Relaxed structures from a DFT study of an ordered monolayer of the thiol C12H26S (R-SH → RS* + ½ H2, R = dodecyl) on bare Ta(110)

They can include metastable forms, forms that only their symmetry keeps from distorting, and reference structures, such as a clean host or a free molecule. Many lattices were held, and may come from another functional. Learned potentials proposed many of the starting structures, and made any amorphous part.

A slab (24 C, 50 H, 2 S and 20 Ta atoms), relaxed in rev-vdW-DF2 with the first 10 atoms held:
96
Lattice="-6.6556 2.6893 0 -0.9508 -5.3786 0 0 0 42" pbc="T T F"
Ta -2.852 -4.034 1
Ta -6.656 -1.345 1
Ta -3.803 -1.345 1
Ta -0.951 -1.345 1
Ta -4.754 1.345 1
Ta -4.754 -2.689 3.329
Ta -1.902 -2.689 3.329
Ta -5.705 0 3.329
Ta -2.852 0 3.329
Ta 0 0 3.329
Ta -6.674 -1.384 5.611
Ta -3.785 -1.325 5.604
Ta -0.928 -1.34 5.643
Ta -2.861 -4.034 5.694
Ta -4.735 1.337 5.656
Ta -4.631 -2.574 7.94
Ta -1.847 -2.605 7.931
Ta -5.769 -0.154 7.866
Ta -2.898 -0.016 8.059
Ta -6.595 2.573 8.086
S -4.775 1.27 9.532
S -2.297 -4.246 9.675
C -4.747 0.838 11.348
H -2.276 -1.701 11.358
H -5.234 -0.151 11.402
C -2.049 -3.844 11.466
H -0.954 -3.801 11.574
H -3.681 0.716 11.594
H -3.766 -2.544 11.787
H -6.026 -2.489 11.858
H -2.421 -4.711 12.038
C -2.673 -2.546 11.953
H -6.515 1.868 11.974
C -5.432 1.894 12.189
C -2.348 -2.39 13.444
H -1.249 -2.336 13.568
H -2.647 -0.252 13.68
C -5.182 1.759 13.692
H -5.043 -3.637 13.881
H -2.657 -3.311 13.977
H -6.425 -1.511 14.044
H -4.083 -1.224 14.027
H -5.569 0.789 14.062
C -2.983 -1.196 14.152
H -1.206 -5.178 14.352
C -6.762 -2.472 14.483
C -2.626 -1.184 15.639
H -1.524 -1.199 15.746
C -6.42 -2.485 15.971
H -2.831 0.944 15.969
H -5.319 -2.504 16.091
H -2.98 -2.127 16.101
H -6.629 -0.352 16.265
H -4.289 0.016 16.34
C -3.186 -0.002 16.425
H -5.837 1.955 16.43
H -1.431 -3.961 16.647
C -6.984 -1.29 16.739
C -2.782 -0.037 17.898
H -1.679 -0.089 17.973
H -3.869 -3.286 18.247
C -6.586 -1.294 18.214
H -5.483 -1.339 18.291
H -3.155 -0.975 18.357
H -6.729 0.842 18.531
H -6.956 -2.224 18.689
H -4.388 1.203 18.658
C -3.284 1.154 18.71
H -1.541 -2.735 18.953
C -7.092 -0.091 19.007
H -2.687 -4.34 20.216
C -2.841 1.106 20.171
H -3.889 -2.143 20.532
H -5.542 -0.184 20.51
C -6.647 -0.123 20.469
H -3.214 0.172 20.634
H -6.747 2.008 20.831
H -7.014 -1.057 20.939
C -4.258 -3.078 20.999
H -5.362 -3.013 20.968
H -1.565 -1.553 21.261
C -0.461 -1.617 21.296
H -2.686 -3.207 22.473
C -3.788 -3.135 22.452
H -3.875 -0.992 22.84
C -6.65 1.011 22.75
H -5.546 0.957 22.772
H -4.157 -4.067 22.918
H -1.076 -4.92 23.158
H -7.006 0.069 23.207
H -5.342 -1.872 23.315
C -4.243 -1.935 23.279
H -1.569 -0.457 23.638
C -0.469 -0.495 23.591
H -3.875 -1.99 24.315
H -6.744 2.138 24.622

A slab (24 C, 50 H, 2 S and 20 Ta atoms), relaxed in rev-vdW-DF2 with the first 10 atoms held:
96
Lattice="-6.6556 2.6893 0 -0.9508 -5.3786 0 0 0 42" pbc="T T F"
Ta -2.852 -4.034 1
Ta -6.656 -1.345 1
Ta -3.803 -1.345 1
Ta -0.951 -1.345 1
Ta -4.754 1.345 1
Ta -4.754 -2.689 3.329
Ta -1.902 -2.689 3.329
Ta -5.705 0 3.329
Ta -2.852 0 3.329
Ta 0 0 3.329
Ta -0.94 -1.353 5.639
Ta -3.803 -1.311 5.607
Ta -4.754 1.354 5.647
Ta -2.87 -4.043 5.675
Ta -6.674 -1.367 5.65
Ta -1.913 -2.653 7.912
Ta -4.651 -2.576 7.869
Ta -0.093 -0.094 7.985
Ta -5.776 -0.049 8.029
Ta -2.874 -0.03 7.98
S -4.429 1.238 9.59
S -7.239 -1.086 9.792
H -2.532 -2.808 10.914
C -1.535 -3.117 11.276
C -4.603 1.353 11.431
H -0.984 -2.221 11.607
H -5.105 -0.738 11.631
H -5.592 1.818 11.562
H -4.784 -3.307 11.761
H -1.139 0.281 11.874
H -3.474 -0.334 12.198
C -4.519 0.027 12.176
C -1.587 -4.216 12.321
H -7.208 -1.843 12.549
H -3.323 -3.559 13.462
H -6.129 0.523 13.528
C -2.272 -3.853 13.639
C -5.07 0.204 13.598
H -5.482 -1.889 13.995
H -1.777 -2.971 14.092
H -1.756 -0.529 14.138
H -4.541 1.04 14.097
C -4.985 -1.034 14.493
H -3.926 -1.33 14.621
C -1.262 0.345 14.609
H -0.204 0.05 14.751
H -6.684 -0.51 15.728
H -2.956 0.889 15.845
C -5.624 -0.799 15.865
C -1.894 0.605 15.973
H -6.038 -2.873 16.333
H -5.136 0.071 16.347
H -2.353 -3.903 16.449
H -2.287 -1.474 16.423
C -5.546 -2 16.808
H -4.487 -2.289 16.95
C -1.799 -0.603 16.905
H -0.736 -0.886 17.032
H -7.247 -1.445 18.03
H -3.491 -0.078 18.147
C -6.188 -1.737 18.171
C -2.43 -0.365 18.275
H -5.695 -0.863 18.642
H -2.837 -2.441 18.729
H -5.659 1.575 18.659
H -1.939 0.504 18.757
C -6.113 -2.929 19.125
C -2.34 -1.573 19.207
H -5.055 -3.223 19.265
H -1.28 -1.864 19.334
H -1.147 -5.043 20.349
H -4.026 -1.021 20.445
C -6.747 -2.656 20.489
C -2.968 -1.321 20.577
H -3.412 -3.386 21.045
H -6.244 -1.786 20.956
H -6.244 0.664 20.983
H -2.467 -0.455 21.052
C -5.733 1.532 21.446
C -2.897 -2.524 21.516
H -1.841 -2.835 21.638
H -4.679 1.223 21.581
H -0.751 -0.544 22.666
H -4.56 -1.925 22.755
C -6.361 1.816 22.811
C -3.514 -2.256 22.889
H -6.789 -2.709 23.281
H -6.845 -0.252 23.308
H -2.986 -1.409 23.366
H -3.041 1.048 23.36
C -3.472 -3.471 23.815
C -6.325 0.613 23.753
H -2.434 -3.782 24.017
H -5.289 0.304 23.965
H -6.812 0.836 24.716
H -3.955 -3.262 24.782

A slab (24 C, 50 H, 2 S and 20 Ta atoms), relaxed in rev-vdW-DF2 with the first 10 atoms held:
96
Lattice="-6.6556 2.6893 0 -0.9508 -5.3786 0 0 0 42" pbc="T T F"
Ta -2.852 -4.034 1
Ta -6.656 -1.345 1
Ta -3.803 -1.345 1
Ta -0.951 -1.345 1
Ta -4.754 1.345 1
Ta -4.754 -2.689 3.329
Ta -1.902 -2.689 3.329
Ta -5.705 0 3.329
Ta -2.852 0 3.329
Ta 0 0 3.329
Ta -0.936 -1.355 5.64
Ta -3.798 -1.313 5.606
Ta -4.749 1.353 5.646
Ta -2.864 -4.044 5.676
Ta -6.67 -1.369 5.65
Ta -1.904 -2.656 7.916
Ta -4.642 -2.581 7.868
Ta -5.767 -0.052 8.029
Ta -0.084 -0.1 7.986
Ta -2.864 -0.036 7.985
S -4.416 1.233 9.587
S -7.223 -1.094 9.79
H -2.507 -2.801 10.91
C -1.515 -3.122 11.275
C -4.586 1.359 11.427
H -0.957 -2.232 11.611
H -5.106 -0.727 11.638
H -5.569 1.836 11.556
H -4.759 -3.308 11.752
H -1.146 0.283 11.874
H -3.475 -0.333 12.212
C -4.517 0.037 12.181
C -1.585 -4.218 12.321
H -7.212 -1.858 12.556
H -3.319 -3.529 13.447
H -6.132 0.556 13.518
C -2.273 -3.837 13.632
C -5.076 0.229 13.599
H -5.507 -1.857 14.012
H -1.768 -2.96 14.081
H -1.791 -0.502 14.147
H -4.544 1.066 14.094
C -5.007 -1 14.506
H -3.952 -1.303 14.646
C -1.288 0.368 14.613
H -0.235 0.059 14.765
H -6.713 -0.454 15.723
H -2.986 0.937 15.832
C -5.655 -0.748 15.871
C -1.926 0.65 15.969
H -5.167 0.125 16.348
H -2.384 -3.853 16.436
H -6.082 -2.815 16.358
H -2.327 -1.421 16.444
C -5.59 -1.939 16.826
C -1.841 -0.545 16.918
H -4.533 -2.232 16.978
H -0.779 -0.829 17.056
H -7.295 -1.367 18.034
H -3.539 0.003 18.141
C -6.237 -1.66 18.184
C -2.48 -0.288 18.281
H -5.746 -0.782 18.647
H -5.713 1.657 18.692
H -2.903 -2.357 18.753
H -1.989 0.584 18.756
C -6.17 -2.842 19.152
C -2.405 -1.487 19.225
H -5.112 -3.134 19.301
H -1.346 -1.783 19.361
H -1.211 -4.939 20.359
H -4.094 -0.914 20.449
C -6.812 -2.552 20.509
C -3.038 -1.218 20.589
H -6.311 -1.677 20.969
H -6.319 0.775 21.026
H -3.495 -3.275 21.081
H -2.536 -0.349 21.059
C -2.976 -2.411 21.542
C -5.807 1.647 21.48
H -4.755 1.336 21.626
H -1.923 -2.725 21.67
H -0.829 -0.403 22.68
H -4.639 -1.79 22.771
C -6.442 1.952 22.837
C -3.594 -2.123 22.911
H -6.867 -2.57 23.3
H -3.064 -1.271 23.375
H -6.942 -0.106 23.354
H -3.129 1.19 23.414
C -6.422 0.761 23.794
C -3.556 -3.324 23.855
H -5.39 0.448 24.02
H -2.519 -3.634 24.061
H -6.917 0.999 24.749
H -4.037 -3.098 24.819

A slab (12 C, 25 H, 1 S and 12 Ta atoms), relaxed in rev-vdW-DF2 with the first 6 atoms held:
50
Lattice="4.754 2.6893 0 -3.8032 2.6893 0 0 0 42" pbc="T T F"
Ta -1.902 1.345 1
Ta 0.951 1.345 1
Ta 0 4.034 1
Ta 0 0 3.329
Ta -0.951 2.689 3.329
Ta 1.902 2.689 3.329
Ta 0.926 1.307 5.634
Ta 0.026 4.069 5.635
Ta -1.903 1.345 5.675
Ta 1.834 2.59 7.903
Ta -0.881 2.783 7.909
Ta 4.747 2.692 8.08
S 2.792 4.071 9.561
H 1.683 2.119 11.346
C 2.91 3.883 11.407
H -0.863 0.719 11.576
H -1.82 2.215 11.824
H 0.811 3.577 11.83
C 1.771 3.04 11.957
H 0.747 0.907 13.393
C 1.996 2.674 13.427
H 2.959 2.133 13.521
C 0.879 1.813 14.017
H -0.083 2.362 13.96
H 2.11 3.595 14.033
H 0.828 5.015 15.436
C 1.144 1.393 15.463
H -1.7 3.528 15.511
H -0.923 1.092 16.037
C 0.034 0.534 16.068
H 1.291 2.297 16.087
H -2.526 2.225 17.531
C -3.482 2.785 17.504
H 0 3.721 17.481
H 0.482 0.992 18.135
H 3.013 2.488 18.092
C 0.165 4.616 18.115
H -0.809 2.42 19.545
C 0.461 4.175 19.548
H 1.414 3.611 19.568
H -1.602 3.881 20.139
C -0.646 3.322 20.168
H 0.63 5.071 20.177
H 0.603 2.339 21.634
C -0.353 2.895 21.607
H 3.122 3.814 21.618
C -1.464 2.038 22.214
H -2.419 2.589 22.243
H -0.196 3.796 22.229
H -1.225 1.727 23.242

A slab (12 C, 25 H, 1 S and 12 Ta atoms), relaxed in rev-vdW-DF2 with the first 6 atoms held:
50
Lattice="4.754 2.6893 0 -3.8032 2.6893 0 0 0 42" pbc="T T F"
Ta -1.902 1.345 1
Ta 0.951 1.345 1
Ta 0 4.034 1
Ta 0 0 3.329
Ta -0.951 2.689 3.329
Ta 1.902 2.689 3.329
Ta 0.979 1.38 5.634
Ta 2.829 3.997 5.635
Ta 0.001 4.033 5.677
Ta 0.074 0.095 7.904
Ta -1.017 2.59 7.909
Ta 1.9 2.693 8.08
S -0.051 4.072 9.56
H 0.454 0.382 11.37
C 0.149 4.017 11.408
H 0.922 3.25 11.583
H 3.536 3.407 11.827
H -0.81 3.651 11.812
C 4.36 2.68 11.968
H 1.262 1.66 13.424
C 0.953 5.279 13.444
H 1.778 4.547 13.552
C 0.441 1.239 14.038
H -0.392 1.968 13.967
H 0.11 4.871 14.037
C 0.904 1.129 15.491
H 2.143 2.906 15.474
H -2.062 3.095 15.551
H 0.09 0.695 16.105
C 1.342 2.462 16.098
H 0.499 3.18 16.058
H -1.688 1.432 17.532
C 1.836 2.337 17.539
H 2.683 1.622 17.575
H 1.424 4.379 18.129
H 1.039 1.886 18.163
C 2.272 3.666 18.157
H -0.742 2.618 19.602
H 3.62 2.815 19.62
C 2.774 3.529 19.595
C -1.543 2.165 20.22
H -2.387 2.883 20.188
H 1.979 3.073 20.216
H -0.212 1.306 21.692
C -1.051 2.027 21.663
H 0.2 3.817 21.684
H 2.357 1.389 22.298
H -1.854 1.581 22.28
C -0.612 3.357 22.273
H -0.248 3.231 23.305

A slab (12 C, 25 H, 1 S and 12 Ta atoms), relaxed in rev-vdW-DF2 with the first 6 atoms held:
50
Lattice="4.754 2.6893 0 -3.8032 2.6893 0 0 0 42" pbc="T T F"
Ta -1.902 1.345 1
Ta 0.951 1.345 1
Ta 0 4.034 1
Ta 0 0 3.329
Ta -0.951 2.689 3.329
Ta 1.902 2.689 3.329
Ta 0.974 1.383 5.639
Ta 2.824 4 5.638
Ta 0.001 4.035 5.679
Ta 0.065 0.099 7.915
Ta -1.022 2.598 7.907
Ta 1.907 2.685 8.084
S 0.065 3.986 9.567
H -1.431 2.294 11.284
C -0.233 4.075 11.402
H 2.782 2.15 11.507
H 0.696 4.458 11.859
H 0.18 2.028 11.961
C -0.673 2.733 11.964
H -2.149 3.533 13.318
H 2.521 3.627 13.276
C -1.259 2.875 13.371
C -1.655 1.54 14.004
H -0.539 3.393 14.035
H -0.738 0.958 14.217
H 1.292 4.82 15.022
C 2.278 4.391 15.284
H 1.789 2.28 15.368
H -1.99 2.446 15.943
C 2.071 3.093 16.065
H 3.033 2.789 16.519
H 0.016 3.353 16.675
C 1.003 3.209 17.154
H 0.869 1.076 17.489
H 1.185 4.123 17.753
C 0.942 2.003 18.09
H -1.18 2.012 18.514
H 1.896 1.928 18.647
C -0.226 2.051 19.076
H 4.61 2.639 19.585
H -0.225 3.026 19.6
C -0.194 0.924 20.109
H 2.429 3.527 20.469
H 0.741 0.996 20.697
C 3.362 3.609 21.059
H -1.449 1.893 21.58
H -0.359 4.183 21.594
C 3.423 2.48 22.088
H 4.331 2.557 22.708
H 2.553 2.498 22.763

A slab (24 C, 50 H, 2 S and 28 Ta atoms), relaxed in rev-vdW-DF2 with the first 14 atoms held:
104
Lattice="-9.5081 2.6893 0 -0.9508 -5.3786 0 0 0 42" pbc="T T F"
Ta -2.852 -4.034 1
Ta -9.508 -1.345 1
Ta -6.656 -1.345 1
Ta -3.803 -1.345 1
Ta -0.951 -1.345 1
Ta -7.606 1.345 1
Ta -4.754 1.345 1
Ta -7.606 -2.689 3.329
Ta -4.754 -2.689 3.329
Ta -1.902 -2.689 3.329
Ta -8.557 0 3.329
Ta -5.705 0 3.329
Ta -2.852 0 3.329
Ta 0 0 3.329
Ta -2.835 -4.003 5.639
Ta -0.969 -1.372 5.642
Ta -4.766 1.313 5.607
Ta -7.598 1.38 5.608
Ta -9.507 -1.346 5.664
Ta -6.66 -1.344 5.692
Ta -3.806 -1.342 5.665
Ta -4.893 -2.809 7.899
Ta -0.087 -0.104 7.932
Ta -8.425 0.131 7.899
Ta -2.779 0.105 7.918
Ta -7.681 -2.707 7.98
Ta -5.637 0.025 7.958
Ta -1.903 -2.692 8.078
S -3.842 -1.365 9.532
S -9.475 -1.31 9.528
H -5.112 0.751 10.968
H -0.862 -1.953 11.104
C -4.3 -1.212 11.331
H -5.235 -1.791 11.402
C -9.335 -1.126 11.38
H -8.279 -0.845 11.531
C -4.498 0.238 11.737
H -3.523 0.762 11.741
H -9.516 -2.124 11.812
C -0.783 -2.743 11.88
H -3.514 -1.72 11.91
H -1.796 -3.177 11.986
H -1.424 -0.27 12.723
H -6.895 -3.019 12.767
H -6.176 -0.135 13.048
C -5.187 0.361 13.099
H -8.83 1.02 13.056
C -9.852 0.61 13.189
C -6.321 -3.566 13.543
H -5.332 -3.071 13.597
C -1.299 -0.954 13.588
H -2.302 -1.382 13.783
H -4.612 -0.19 13.869
H -9.782 -0.135 14.005
H -2.928 -3.747 14.268
H -10.324 -2.39 14.621
H -7.773 -1.418 14.599
C -0.864 -0.143 14.806
H -7.069 1.463 14.84
C -7.026 -3.43 14.892
C -2.813 -4.414 15.146
H -2.86 0.514 15.313
C -7.19 -1.982 15.355
H -6.197 -1.495 15.394
H -0.744 -0.813 15.68
H -5.506 1.385 15.658
H -3.575 -1.825 15.817
H -1.439 -3.118 16.208
C -2.433 -3.581 16.368
H -8.607 0.163 16.48
C -3.454 -2.491 16.696
H -8.864 -2.338 16.683
C -7.867 -1.859 16.719
H -4.446 -2.957 16.86
H -2.317 -4.248 17.245
C -8.011 -0.419 17.211
H -7.016 0.063 17.238
H -4.232 0.097 17.391
H -7.286 -2.439 17.463
H -2.085 -1.192 17.747
C -3.075 -1.657 17.918
C -4.09 -0.569 18.266
H -9.371 1.715 18.383
H -5.077 -1.032 18.46
H -9.662 -0.796 18.559
C -8.662 -0.321 18.591
H -2.947 -2.327 18.791
H -5.816 -3.345 19
C -8.795 1.11 19.111
H -7.794 1.579 19.16
H -8.07 -0.917 19.314
H -2.696 0.737 19.27
C -3.675 0.268 19.477
C -5.645 -4.034 19.845
H -5.666 0.896 20.108
H -1.52 -4.778 20.326
H -3.512 -0.403 20.342
H -0.977 -1.913 20.417
C -9.466 1.2 20.482
H -5.309 -3.432 20.704
C -0.025 -0.061 21.022
H -9.474 -2.328 21.153
H -8.917 0.56 21.197
H -0.538 -0.016 21.995

A slab (24 C, 50 H, 2 S and 28 Ta atoms), relaxed in rev-vdW-DF2 with the first 14 atoms held:
104
Lattice="-9.5081 2.6893 0 -0.9508 -5.3786 0 0 0 42" pbc="T T F"
Ta -2.852 -4.034 1
Ta -9.508 -1.345 1
Ta -6.656 -1.345 1
Ta -3.803 -1.345 1
Ta -0.951 -1.345 1
Ta -7.606 1.345 1
Ta -4.754 1.345 1
Ta -7.606 -2.689 3.329
Ta -4.754 -2.689 3.329
Ta -1.902 -2.689 3.329
Ta -8.557 0 3.329
Ta -5.705 0 3.329
Ta -2.852 0 3.329
Ta 0 0 3.329
Ta -2.843 -4.007 5.601
Ta -7.607 1.342 5.643
Ta -4.778 1.312 5.619
Ta -6.654 -1.352 5.716
Ta -9.502 -1.334 5.661
Ta -3.816 -1.345 5.659
Ta -0.945 -1.338 5.66
Ta -0.951 -5.341 7.876
Ta -4.882 -2.865 7.938
Ta -1.938 -2.679 7.93
Ta -8.584 0.049 7.939
Ta -2.735 0.114 7.89
Ta -7.69 -2.731 7.985
Ta -5.659 0.029 8.056
S -3.684 -1.417 9.501
S -7.166 -1.071 9.829
H -9.128 0.493 10.062
C -8.462 -0.089 10.772
H -4.479 0.644 11.089
H -9.118 -0.838 11.241
H -7.048 1.461 11.232
C -3.421 -1.216 11.341
H -2.345 -0.982 11.413
H -9.29 2.474 11.48
H -3.614 -2.2 11.796
C -7.844 0.891 11.753
C -4.29 -0.096 11.895
H -5.277 -0.5 12.174
C -8.881 1.869 12.316
H -7.36 0.334 12.577
H -5.797 -2.963 12.73
H -9.738 1.31 12.739
H -3.638 -4.311 12.757
H -8.356 -2.073 12.984
H -1.112 -3.631 13.087
C -3.659 0.644 13.076
C -9.247 -2.591 13.39
C -5.527 -3.621 13.582
C -10.242 -1.561 13.926
H -3.43 -0.058 13.902
H -5.529 1.313 13.927
H -7.923 2.171 14.232
H -1.62 -4.774 14.334
H -3.996 -2.3 14.36
H -6.191 -1.049 14.366
H -8.76 -0.131 14.598
C -4.933 -2.776 14.707
H -1.506 -1.687 14.716
C -9.649 -0.653 15.004
C -5.899 -1.704 15.212
C -1.132 -2.315 15.55
H -4.643 -3.435 15.55
H -6.835 -2.189 15.551
H -9.273 -1.277 15.839
H -2.019 -2.841 15.951
H -4.404 -0.355 16.003
H -6.607 0.874 16.018
H -9.164 1.804 16.24
C -5.334 -0.848 16.343
H -1.917 0.235 16.344
C -0.546 -1.413 16.636
C -6.31 0.212 16.856
H -5.036 -1.505 17.184
C -1.545 -0.391 17.18
H -7.241 -0.278 17.197
H -9.682 0.649 17.47
H -5.745 -3.843 17.641
H -2.431 -0.921 17.576
H -7.922 -2.572 17.677
H -1.037 -4.327 17.879
H -3.305 -3.232 17.963
C -5.731 1.059 17.988
C -1.923 -4.863 18.27
C -7.63 -3.241 18.511
C -2.938 -3.853 18.804
H -5.439 0.396 18.826
H -7.617 1.669 18.864
H -0.601 -0.107 19.108
H -3.822 -4.397 19.185
H -6.086 -1.941 19.287
H -8.277 -0.642 19.347
H -1.496 -2.392 19.548
C -7.026 -2.405 19.641
C -2.379 -2.949 19.902
H -3.127 -2.214 20.242
C -7.975 -1.325 20.159
H -6.739 -3.077 20.472
H -8.895 -1.769 20.572
H -2.066 -3.539 20.779
H -7.509 -0.718 20.951

A slab (24 C, 50 H, 2 S and 28 Ta atoms), relaxed in rev-vdW-DF2 with the first 14 atoms held:
104
Lattice="8.5572 8.0679 0 -3.8032 2.6893 0 0 0 42" pbc="T T F"
Ta -1.902 1.345 1
Ta 0.951 1.345 1
Ta 0 4.034 1
Ta 2.852 4.034 1
Ta 1.902 6.723 1
Ta 4.754 6.723 1
Ta 3.803 9.412 1
Ta 0 0 3.329
Ta -0.951 2.689 3.329
Ta 1.902 2.689 3.329
Ta 0.951 5.379 3.329
Ta 3.803 5.379 3.329
Ta 2.852 8.068 3.329
Ta 5.705 8.068 3.329
Ta 1.903 6.724 5.548
Ta 0.964 1.37 5.641
Ta 6.641 9.391 5.645
Ta -0.007 4.031 5.677
Ta 2.835 4.014 5.66
Ta 4.773 6.744 5.66
Ta 3.809 9.415 5.677
Ta 3.806 5.38 7.839
Ta 0.063 0.095 7.93
Ta -1.015 2.608 7.945
Ta 1.026 5.489 7.876
Ta 2.774 7.951 7.888
Ta 1.882 2.696 8.071
Ta 5.725 8.065 8.076
S -0.064 4.161 9.585
S 3.858 9.317 9.557
H 2.979 3.842 11.072
H -0.55 0.723 11.334
H 0.917 6.382 11.258
C -0.148 4.515 11.417
C 3.702 9.394 11.41
H 6.417 6.753 11.59
C -0.045 6.011 11.664
H -1.111 4.094 11.753
H 4.082 8.432 11.793
H -3.037 2.38 11.91
H 0.679 3.952 11.881
C 8.23 7.915 11.975
H 2.975 5.731 12.758
H 4.718 5.563 13.01
C 3.624 3.698 13.141
H -0.324 2.253 13.195
C 3.733 5.208 13.375
C 7.807 8.221 13.413
H 6.701 8.307 13.446
H 2.65 3.341 13.531
H 0.596 5.868 13.737
C -0.144 1.454 13.939
H 0.957 1.351 14.019
H 4.266 10.069 14.082
H 2.93 7.638 14.497
C 3.561 5.593 14.844
H 4.667 7.455 14.791
H -0.423 4.003 14.963
C 3.671 7.093 15.117
H -1.831 1.92 15.199
H 2.574 5.232 15.2
C -0.726 1.887 15.283
H 4.315 5.057 15.454
C -0.225 3.252 15.752
H 0.876 3.222 15.876
H -0.503 1.124 16.052
H 6.699 6.819 16.29
C 3.46 7.439 16.591
H 4.616 9.27 16.63
H 3.185 3.145 16.72
H -1.975 3.716 16.935
H 2.452 7.095 16.902
C 3.601 8.926 16.915
C -0.872 3.712 17.057
H 4.178 6.862 17.207
C -0.412 5.094 17.517
H 0.689 5.089 17.651
H -0.662 2.971 17.852
H 6.612 8.627 18.104
C 3.354 9.24 18.391
H -0.237 0.308 18.492
H 2.968 4.986 18.497
H 1.625 2.865 18.677
H 6.141 6.206 18.667
C 7.296 8.032 18.741
C 2.724 2.859 18.815
H 4.052 8.65 19.014
C 3.183 4.239 19.285
H 4.284 4.236 19.407
H -0.877 4.804 19.61
H -2.088 2.365 19.933
C 7.007 8.335 20.212
H 2.774 6.833 20.298
H -0.384 2.106 20.381
H 1.433 4.685 20.473
H 5.987 7.988 20.458
C -1.415 1.751 20.556
C 2.533 4.684 20.596
H 7.693 7.744 20.846
C 3.004 6.064 21.054
H 4.096 6.074 21.215
H 2.75 3.934 21.38
H -1.661 1.949 21.611
H 2.524 6.367 21.997
